Relaxed crystal structures

AgCoO2 (R-3m), no spin, relaxed in r2SCAN:
{"group": "R-3m", "cell": {"a": 2.859, "c": 18.424}, "sites": [["Ag", "3a", 0, 0, 0], ["Co", "3b", 0, 0, 0.5], ["O", "6c", 0, 0, 0.1148]]}
